Relaxed structures from a DFT study of these cases:
- triisobutylaluminium adsorbed on bare W(110)
- the reaction Al(iBu)3 → Al(iBu)2* + iBu* (Al(iBu)3 = triisobutylaluminium) on bare W(110)
- the reaction Al(iBu)3 → C12H26Al* + H* (by C-H scission; Al(iBu)3 = triisobutylaluminium) on bare W(110)

They can include metastable forms and reference structures, such as a clean host or a free molecule. Learned potentials proposed many of the starting structures, and made any amorphous part.

A slab (AlC12H27W84), relaxed in r2SCAN+rVV10 with the first 42 atoms held:
124
Lattice="12.9382 0 0 -5.9863 11.47 0 0 0 30" pbc="T T F"
W 3.862 0.273 6
W 11.586 0.819 6
W 6.373 1.366 6
W 1.159 1.912 6
W 8.883 2.458 6
W 3.669 3.004 6
W -1.545 3.55 6
W 6.18 4.096 6
W 0.966 4.643 6
W 8.69 5.189 6
W 3.476 5.735 6
W -1.738 6.281 6
W 5.986 6.827 6
W 0.772 7.374 6
W 8.497 7.92 6
W 3.283 8.466 6
W -1.931 9.012 6
W 5.793 9.558 6
W 0.579 10.104 6
W -4.635 10.651 6
W 3.09 11.197 6
W 0 0 8.235
W 7.724 0.546 8.235
W 2.51 1.092 8.235
W 10.235 1.639 8.235
W 5.021 2.185 8.235
W -0.193 2.731 8.235
W 7.531 3.277 8.235
W 2.317 3.823 8.235
W 10.042 4.37 8.235
W 4.828 4.916 8.235
W -0.386 5.462 8.235
W 7.338 6.008 8.235
W 2.124 6.554 8.235
W -3.09 7.1 8.235
W 4.635 7.647 8.235
W -0.579 8.193 8.235
W 7.145 8.739 8.235
W 1.931 9.285 8.235
W -3.283 9.832 8.235
W 4.442 10.378 8.235
W -0.772 10.924 8.235
W 3.865 0.271 10.472
W 11.593 0.826 10.482
W 6.369 1.368 10.475
W 1.167 1.927 10.503
W 8.88 2.458 10.474
W 3.659 2.991 10.492
W -1.547 3.549 10.474
W 6.18 4.1 10.478
W 0.96 4.628 10.494
W 8.691 5.189 10.48
W 3.471 5.73 10.478
W -1.735 6.277 10.473
W 5.988 6.832 10.472
W 0.773 7.374 10.475
W 8.495 7.917 10.474
W 3.284 8.47 10.469
W -1.93 9.006 10.475
W 5.792 9.559 10.468
W 0.579 10.105 10.477
W -4.632 10.66 10.483
W 3.09 11.196 10.47
W 7.717 0.541 12.635
W 10.2 1.628 12.622
W 5.041 2.186 12.625
W 7.532 3.28 12.637
W 10.031 4.379 12.625
W 4.863 4.929 12.616
W -0.402 5.474 12.626
W 7.347 6.017 12.65
W 2.122 6.592 12.622
W -3.095 7.092 12.647
W 4.645 7.65 12.631
W -0.583 8.193 12.627
W 7.145 8.73 12.644
W 1.934 9.304 12.635
W -3.285 9.791 12.616
W 4.434 10.366 12.632
W -0.764 10.918 12.63
W 6.938 11.443 12.615
W 2.545 1.063 12.733
W -0.226 2.739 12.741
W 2.331 3.848 12.745
H 2.844 0.008 14.494
H 2.987 4.753 14.471
H -1.238 2.674 14.578
Al 1.5 2.412 14.887
H 2.325 6.95 15.011
H -0.959 10.881 15.069
H 10.021 1.15 15.15
C 2.582 0.762 15.314
C 2.467 4.142 15.294
C -0.447 2.46 15.369
H 12.318 0.312 15.546
H 4.46 1.782 15.587
H 0.64 5.235 15.621
H 1.889 0.127 15.886
H 3.361 3.841 15.858
H -0.592 3.351 15.995
C 2.252 6.557 16.042
C 3.893 0.981 16.089
C 11.985 1.205 16.103
C 1.636 5.165 16.085
C -1.218 11.204 16.093
C 10.463 1.168 16.16
H 3.271 6.554 16.442
H 1.653 7.286 16.595
H -1.736 10.361 16.56
H -0.271 11.373 16.611
H 10.094 0.275 16.672
H 10.072 2.054 16.669
C -0.385 1.134 17.518
H 0.707 1.168 17.526
C 3.615 1.411 17.527
C 1.469 4.725 17.537
H 2.991 2.306 17.572
H 1.029 3.728 17.614
H 12.242 0.215 18.019
H 2.439 4.702 18.042
H 3.095 0.614 18.067
H 4.546 1.621 18.058
H -0.748 1.978 18.113
H 0.825 5.419 18.083

A slab (AlC12H27W84), relaxed in r2SCAN+rVV10 with the first 42 atoms held:
124
Lattice="12.9382 0 0 -5.9863 11.47 0 0 0 30" pbc="T T F"
W 3.862 0.273 6
W 11.586 0.819 6
W 6.373 1.366 6
W 1.159 1.912 6
W 8.883 2.458 6
W 3.669 3.004 6
W -1.545 3.55 6
W 6.18 4.096 6
W 0.966 4.643 6
W 8.69 5.189 6
W 3.476 5.735 6
W -1.738 6.281 6
W 5.986 6.827 6
W 0.772 7.374 6
W 8.497 7.92 6
W 3.283 8.466 6
W -1.931 9.012 6
W 5.793 9.558 6
W 0.579 10.104 6
W -4.635 10.651 6
W 3.09 11.197 6
W 0 0 8.235
W 7.724 0.546 8.235
W 2.51 1.092 8.235
W 10.235 1.639 8.235
W 5.021 2.185 8.235
W -0.193 2.731 8.235
W 7.531 3.277 8.235
W 2.317 3.823 8.235
W 10.042 4.37 8.235
W 4.828 4.916 8.235
W -0.386 5.462 8.235
W 7.338 6.008 8.235
W 2.124 6.554 8.235
W -3.09 7.1 8.235
W 4.635 7.647 8.235
W -0.579 8.193 8.235
W 7.145 8.739 8.235
W 1.931 9.285 8.235
W -3.283 9.832 8.235
W 4.442 10.378 8.235
W -0.772 10.924 8.235
W 3.856 0.261 10.484
W 11.585 0.818 10.474
W 6.371 1.366 10.475
W 1.158 1.915 10.474
W 8.881 2.456 10.475
W 3.667 3.003 10.476
W -1.545 3.548 10.477
W 6.181 4.096 10.472
W 0.966 4.646 10.48
W 8.694 5.2 10.488
W 3.478 5.736 10.478
W -1.736 6.281 10.476
W 5.988 6.825 10.476
W 0.775 7.377 10.476
W 8.507 7.933 10.492
W 3.284 8.465 10.48
W -1.936 8.998 10.487
W 5.786 9.558 10.461
W 0.578 10.109 10.478
W -4.639 10.655 10.473
W 3.088 11.197 10.479
W 12.927 0.009 12.621
W 7.733 0.548 12.646
W 2.522 1.117 12.649
W 10.229 1.629 12.645
W 5.033 2.192 12.638
W -0.196 2.733 12.627
W 7.532 3.272 12.638
W 2.323 3.831 12.643
W 10.043 4.331 12.621
W 4.823 4.908 12.634
W -0.377 5.458 12.629
W 7.33 6.008 12.638
W 2.134 6.55 12.641
W 4.632 7.642 12.644
W -0.552 8.199 12.614
W 7.115 8.759 12.622
W 1.944 9.285 12.645
W 4.441 10.372 12.633
W -0.748 10.933 12.626
W -3.054 7.09 12.767
W -3.303 9.856 12.762
H -2.65 6.088 14.548
H 2.682 1.017 14.683
Al -4.266 8.397 14.853
H -0.436 5.663 15.094
H -1.912 10.235 15.08
C -3.008 10.322 15.055
H 5.516 7.642 15.157
H 7.177 5.817 15.289
C -2.926 6.909 15.286
H -5.556 11.443 15.312
C 2.581 0.262 15.52
H -1.094 8.039 15.497
H 9.345 6.32 15.933
C 1.156 0.381 16.027
C -1.624 7.238 16.039
H -3.245 9.7 15.957
H 4.589 0.819 16.123
H 5.676 5.333 16.074
C -0.696 6.029 16.102
C 6.509 6.038 16.139
C 6.032 7.48 16.125
H 0.895 1.427 16.202
C 7.186 8.486 16.2
H 6.766 9.494 16.199
C 3.58 0.803 16.541
H -1.174 5.198 16.629
H 0.25 6.268 16.593
H 3.318 1.819 16.847
H -4.947 11.301 16.966
H 7.074 5.819 17.053
H 4.156 7.032 17.121
C 5 7.72 17.222
H 7.685 8.366 17.177
H 4.614 8.74 17.176
H 3.586 0.165 17.43
C -1.91 7.719 17.461
H -2.562 8.595 17.487
H -2.403 6.928 18.033
H -0.984 7.98 17.976
H 5.444 7.57 18.211

A slab (AlC12H27W84), relaxed in r2SCAN+rVV10 with the first 42 atoms held:
124
Lattice="12.9382 0 0 -5.9863 11.47 0 0 0 30" pbc="T T F"
W 3.862 0.273 6
W 11.586 0.819 6
W 6.373 1.366 6
W 1.159 1.912 6
W 8.883 2.458 6
W 3.669 3.004 6
W -1.545 3.55 6
W 6.18 4.096 6
W 0.966 4.643 6
W 8.69 5.189 6
W 3.476 5.735 6
W -1.738 6.281 6
W 5.986 6.827 6
W 0.772 7.374 6
W 8.497 7.92 6
W 3.283 8.466 6
W -1.931 9.012 6
W 5.793 9.558 6
W 0.579 10.104 6
W -4.635 10.651 6
W 3.09 11.197 6
W 0 0 8.235
W 7.724 0.546 8.235
W 2.51 1.092 8.235
W 10.235 1.639 8.235
W 5.021 2.185 8.235
W -0.193 2.731 8.235
W 7.531 3.277 8.235
W 2.317 3.823 8.235
W 10.042 4.37 8.235
W 4.828 4.916 8.235
W -0.386 5.462 8.235
W 7.338 6.008 8.235
W 2.124 6.554 8.235
W -3.09 7.1 8.235
W 4.635 7.647 8.235
W -0.579 8.193 8.235
W 7.145 8.739 8.235
W 1.931 9.285 8.235
W -3.283 9.832 8.235
W 4.442 10.378 8.235
W -0.772 10.924 8.235
W 3.865 0.28 10.483
W 11.586 0.818 10.477
W 6.372 1.363 10.472
W 1.166 1.916 10.483
W 8.882 2.459 10.472
W 3.677 3.018 10.502
W -1.548 3.548 10.476
W 6.175 4.089 10.487
W 0.965 4.641 10.473
W 8.692 5.192 10.473
W 3.466 5.727 10.487
W -1.737 6.28 10.476
W 5.982 6.821 10.479
W 0.775 7.374 10.473
W 8.496 7.919 10.476
W 3.286 8.468 10.477
W -1.932 9.01 10.473
W 5.795 9.561 10.474
W 0.58 10.102 10.473
W -4.634 10.649 10.472
W 3.09 11.2 10.479
W 12.933 0 12.644
W 7.738 0.537 12.623
W 2.498 1.076 12.626
W 10.234 1.631 12.644
W -0.224 2.72 12.627
W 7.56 3.271 12.614
W 10.048 4.369 12.633
W -0.403 5.465 12.616
W 7.356 6.032 12.647
W 2.117 6.581 12.628
W -3.083 7.109 12.644
W 4.634 7.682 12.62
W -0.588 8.184 12.631
W 7.142 8.754 12.64
W 1.931 9.297 12.635
W -3.289 9.824 12.638
W -0.767 10.887 12.624
W 5.057 2.148 12.72
W 2.278 3.84 12.72
W 4.854 4.944 12.729
W 4.445 10.389 12.651
H 5.518 1.295 14.643
H 1.235 3.803 14.689
H 7.172 6.033 14.715
Al 3.999 3.537 14.79
C 5.125 5.359 15.15
H 4.6 6.32 15.107
H 2.43 6.439 15.19
H -1.101 10.571 15.247
H 7.305 3.575 15.297
H 0.675 6.215 15.342
C 4.951 1.898 15.417
C 2.093 3.71 15.41
H 3.111 0.777 15.626
C 6.577 5.611 15.576
H 1.914 2.708 15.82
C 1.622 6.168 15.89
C 7.33 4.38 16.043
H 5.789 2.206 16.053
H 4.654 4.943 16.083
C 4.062 0.895 16.172
H 8.378 4.619 16.231
H 6.196 7.646 16.223
C -1.273 10.99 16.251
C 1.822 4.783 16.488
C 6.656 6.733 16.608
H -0.282 4.322 16.66
H 1.593 6.948 16.655
H -1.901 10.273 16.784
H -0.301 11.048 16.75
H 7.694 6.955 16.865
H 6.892 3.994 16.969
H 2.682 4.829 17.173
C 0.593 4.398 17.313
H 6.129 6.441 17.521
C 3.759 1.411 17.577
H 3.314 2.41 17.562
H 0.733 3.431 17.801
H 3.071 0.745 18.103
H 0.381 5.144 18.083
H 4.682 1.469 18.162

A slab (AlC12H27W84), relaxed in r2SCAN+rVV10 with the first 42 atoms held:
124
Lattice="12.9382 0 0 -5.9863 11.47 0 0 0 30" pbc="T T F"
W 3.862 0.273 6
W 11.586 0.819 6
W 6.373 1.366 6
W 1.159 1.912 6
W 8.883 2.458 6
W 3.669 3.004 6
W -1.545 3.55 6
W 6.18 4.096 6
W 0.966 4.643 6
W 8.69 5.189 6
W 3.476 5.735 6
W -1.738 6.281 6
W 5.986 6.827 6
W 0.772 7.374 6
W 8.497 7.92 6
W 3.283 8.466 6
W -1.931 9.012 6
W 5.793 9.558 6
W 0.579 10.104 6
W -4.635 10.651 6
W 3.09 11.197 6
W 0 0 8.235
W 7.724 0.546 8.235
W 2.51 1.092 8.235
W 10.235 1.639 8.235
W 5.021 2.185 8.235
W -0.193 2.731 8.235
W 7.531 3.277 8.235
W 2.317 3.823 8.235
W 10.042 4.37 8.235
W 4.828 4.916 8.235
W -0.386 5.462 8.235
W 7.338 6.008 8.235
W 2.124 6.554 8.235
W -3.09 7.1 8.235
W 4.635 7.647 8.235
W -0.579 8.193 8.235
W 7.145 8.739 8.235
W 1.931 9.285 8.235
W -3.283 9.832 8.235
W 4.442 10.378 8.235
W -0.772 10.924 8.235
W 3.859 0.273 10.476
W 11.586 0.817 10.472
W 6.369 1.365 10.471
W 1.168 1.924 10.488
W 8.882 2.457 10.479
W 3.675 3.019 10.498
W -1.544 3.551 10.481
W 6.184 4.098 10.469
W 0.967 4.647 10.483
W 8.695 5.191 10.474
W 3.464 5.72 10.495
W -1.736 6.279 10.478
W 5.977 6.815 10.487
W 0.768 7.38 10.461
W 8.493 7.917 10.476
W 3.286 8.466 10.474
W -1.934 9.011 10.476
W 5.793 9.554 10.472
W 0.578 10.107 10.477
W -4.637 10.65 10.471
W 3.09 11.198 10.479
W 12.924 0 12.628
W 7.73 0.544 12.647
W 2.516 1.063 12.632
W 10.23 1.629 12.647
W 5.04 2.16 12.614
W -0.227 2.723 12.62
W 7.548 3.261 12.603
W 10.047 4.369 12.639
W -0.396 5.464 12.64
W 7.358 6.021 12.649
W 2.093 6.584 12.619
W -3.082 7.103 12.645
W 4.622 7.666 12.629
W -0.577 8.193 12.633
W 7.143 8.749 12.633
W 1.927 9.299 12.636
W -3.282 9.812 12.633
W 4.435 10.384 12.642
W -0.765 10.914 12.633
W 2.309 3.823 12.796
W 4.855 4.915 12.763
H 1.629 2.948 14.5
H 7.129 6.048 14.733
Al 3.182 5.387 14.869
H 2.375 0.748 14.988
H 5.656 3.882 15.032
C 5.288 4.908 15.139
C 2.247 3.569 15.24
H 5.339 7.674 15.417
H 0.743 8.691 15.517
H 4.053 2.444 15.625
C 6.445 5.806 15.596
H 0.495 6.225 15.582
H 1.418 3.975 15.836
C 2.409 1.16 16.015
H 2.893 7.694 15.955
C 3.048 2.542 16.061
H 4.676 4.789 16.065
C 5.983 7.149 16.133
H 7.741 4.157 16.151
C 2.527 6.699 16.226
H 6.835 7.799 16.343
H 1.376 1.186 16.373
C 0.993 6.733 16.427
C 0.47 8.165 16.44
H -0.621 8.193 16.525
H 2.975 0.432 16.602
C 7.348 5.079 16.587
H 8.194 5.706 16.876
H 5.415 7.013 17.058
H 3.015 6.459 17.182
H 0.899 8.724 17.278
C 3.182 2.981 17.519
H 6.785 4.821 17.488
H 3.583 3.993 17.62
H 0.934 4.978 17.724
C 0.572 6.008 17.702
H -0.516 5.986 17.8
H 2.204 2.972 18.007
H 3.837 2.303 18.069
H 0.981 6.518 18.58

A slab (AlC12H27W84), relaxed in r2SCAN+rVV10 with the first 42 atoms held:
124
Lattice="12.9382 0 0 -5.9863 11.47 0 0 0 30" pbc="T T F"
W 3.862 0.273 6
W 11.586 0.819 6
W 6.373 1.366 6
W 1.159 1.912 6
W 8.883 2.458 6
W 3.669 3.004 6
W -1.545 3.55 6
W 6.18 4.096 6
W 0.966 4.643 6
W 8.69 5.189 6
W 3.476 5.735 6
W -1.738 6.281 6
W 5.986 6.827 6
W 0.772 7.374 6
W 8.497 7.92 6
W 3.283 8.466 6
W -1.931 9.012 6
W 5.793 9.558 6
W 0.579 10.104 6
W -4.635 10.651 6
W 3.09 11.197 6
W 0 0 8.235
W 7.724 0.546 8.235
W 2.51 1.092 8.235
W 10.235 1.639 8.235
W 5.021 2.185 8.235
W -0.193 2.731 8.235
W 7.531 3.277 8.235
W 2.317 3.823 8.235
W 10.042 4.37 8.235
W 4.828 4.916 8.235
W -0.386 5.462 8.235
W 7.338 6.008 8.235
W 2.124 6.554 8.235
W -3.09 7.1 8.235
W 4.635 7.647 8.235
W -0.579 8.193 8.235
W 7.145 8.739 8.235
W 1.931 9.285 8.235
W -3.283 9.832 8.235
W 4.442 10.378 8.235
W -0.772 10.924 8.235
W 3.863 0.27 10.476
W 11.586 0.818 10.467
W 6.371 1.366 10.48
W 1.161 1.92 10.482
W 8.881 2.455 10.474
W 3.669 3.002 10.473
W -1.539 3.558 10.482
W 6.175 4.096 10.471
W 0.974 4.658 10.5
W 8.685 5.187 10.475
W 3.468 5.725 10.49
W -1.741 6.281 10.471
W 5.988 6.829 10.474
W 0.766 7.358 10.49
W 8.499 7.922 10.477
W 3.283 8.461 10.48
W -1.927 9.01 10.474
W 5.794 9.559 10.473
W 0.582 10.106 10.477
W -4.635 10.65 10.473
W 3.092 11.2 10.474
W 7.729 0.558 12.65
W 2.511 1.058 12.618
W 10.227 1.633 12.642
W 5.029 2.179 12.633
W -0.21 2.707 12.607
W 7.528 3.267 12.643
W 10.009 4.351 12.618
W 4.845 4.901 12.616
W 7.347 6.005 12.62
W -3.101 7.108 12.626
W 4.671 7.66 12.639
W -0.602 8.208 12.619
W 7.162 8.751 12.639
W 1.927 9.325 12.619
W -3.286 9.827 12.646
W 4.444 10.389 12.636
W -0.774 10.928 12.636
W 6.949 11.46 12.64
W 2.347 3.805 12.743
W -0.427 5.476 12.743
W 2.13 6.574 12.718
H 2.435 7.716 14.418
H 2.594 2.784 14.536
H -1.479 5.17 14.517
Al 1.291 5.204 14.891
H 4.789 7.899 14.933
H 4.768 6.123 15.222
C -0.683 5.284 15.328
H -3.168 6.552 15.328
C 2.118 7.02 15.281
H 4.675 2.115 15.407
C 2.201 3.472 15.36
H 1.212 7.54 15.611
H 1.389 2.842 15.75
C 4.623 7.098 15.692
H -0.869 7.398 15.691
H -0.847 4.332 15.855
H 4.009 4.376 16.12
H 3.19 9.417 16.131
C -1.167 6.463 16.189
C -2.687 6.484 16.314
C 3.244 7.26 16.305
C 4.193 2.271 16.382
C 3.349 3.541 16.383
H 5.428 7.245 16.417
H 3.573 1.392 16.583
H 9.887 5.565 16.784
H -3.03 7.338 16.902
C 3.107 8.656 16.915
H 4.989 2.315 17.131
H 3.155 6.523 17.114
H 2.136 8.782 17.399
H 0.565 6.467 17.522
C -0.526 6.419 17.574
H 3.888 8.846 17.655
C 2.775 3.793 17.776
H 2.13 4.676 17.799
H 2.169 2.939 18.093
H -0.794 5.492 18.088
H -0.867 7.254 18.19
H 3.569 3.934 18.512

A slab (AlC12H27W84), relaxed in r2SCAN+rVV10 with the first 42 atoms held:
124
Lattice="12.9382 0 0 -5.9863 11.47 0 0 0 30" pbc="T T F"
W 3.862 0.273 6
W 11.586 0.819 6
W 6.373 1.366 6
W 1.159 1.912 6
W 8.883 2.458 6
W 3.669 3.004 6
W -1.545 3.55 6
W 6.18 4.096 6
W 0.966 4.643 6
W 8.69 5.189 6
W 3.476 5.735 6
W -1.738 6.281 6
W 5.986 6.827 6
W 0.772 7.374 6
W 8.497 7.92 6
W 3.283 8.466 6
W -1.931 9.012 6
W 5.793 9.558 6
W 0.579 10.104 6
W -4.635 10.651 6
W 3.09 11.197 6
W 0 0 8.235
W 7.724 0.546 8.235
W 2.51 1.092 8.235
W 10.235 1.639 8.235
W 5.021 2.185 8.235
W -0.193 2.731 8.235
W 7.531 3.277 8.235
W 2.317 3.823 8.235
W 10.042 4.37 8.235
W 4.828 4.916 8.235
W -0.386 5.462 8.235
W 7.338 6.008 8.235
W 2.124 6.554 8.235
W -3.09 7.1 8.235
W 4.635 7.647 8.235
W -0.579 8.193 8.235
W 7.145 8.739 8.235
W 1.931 9.285 8.235
W -3.283 9.832 8.235
W 4.442 10.378 8.235
W -0.772 10.924 8.235
W 3.862 0.253 10.473
W 11.585 0.829 10.474
W 6.374 1.369 10.475
W 1.152 1.907 10.486
W 8.884 2.458 10.474
W 3.675 3.002 10.47
W -1.542 3.549 10.479
W 6.184 4.102 10.476
W 0.962 4.631 10.487
W 8.693 5.187 10.479
W 3.475 5.738 10.476
W -1.741 6.281 10.478
W 5.984 6.824 10.475
W 0.769 7.374 10.482
W 8.5 7.926 10.49
W 3.277 8.464 10.48
W -1.932 9.007 10.48
W 5.788 9.559 10.481
W 0.578 10.101 10.478
W -4.634 10.657 10.483
W 3.089 11.191 10.474
W 7.732 0.544 12.634
W 10.22 1.631 12.614
W 5.05 2.206 12.635
W 7.537 3.279 12.64
W 2.325 3.812 12.644
W 10.036 4.368 12.629
W 4.821 4.911 12.642
W -0.39 5.472 12.635
W 2.114 6.559 12.645
W -3.102 7.084 12.639
W -0.586 8.196 12.635
W 7.094 8.67 12.638
W 1.921 9.287 12.646
W 4.445 10.365 12.642
W -0.741 10.906 12.64
W 2.542 1.103 12.691
W 7.336 6.001 12.653
W 4.617 7.638 12.651
W -3.309 9.816 12.735
W 6.952 11.412 12.65
W -0.199 2.746 12.75
H 4.258 0.862 13.712
C -4.279 11.342 14.274
H -1.17 2.749 14.606
H -3.147 9.398 14.619
H -5.396 11.342 14.565
Al 1.585 2.23 14.943
C -3.696 10.272 15.205
H 3.677 4.457 15.287
H 7.37 9.155 15.315
C -0.382 2.435 15.359
H 9.845 1.797 15.502
H 11.872 0.403 15.638
H -1.816 11.304 15.593
H 1.355 5.135 15.788
H -0.325 3.362 15.953
C -4.76 9.496 15.975
C -2.583 10.748 16.133
C 11.86 1.347 16.2
H 3.707 2.165 16.304
C 3.289 4.275 16.309
C 10.395 1.696 16.447
C 2.825 2.812 16.383
C 2.145 5.254 16.537
H 2.491 6.29 16.478
H -4.327 8.615 16.452
H -2.108 9.892 16.619
H -5.202 10.13 16.747
H -2.997 11.398 16.907
H 9.892 0.923 17.034
H 10.306 2.648 16.979
H 5.285 3.89 17.07
H 4.786 5.584 17.19
C 4.439 4.55 17.274
H 0.694 0.841 17.371
H 2.393 2.629 17.378
C -0.348 1.136 17.522
H 1.699 5.102 17.527
H 12.102 0.363 18.12
H -0.339 2.06 18.107
H 4.12 4.382 18.308
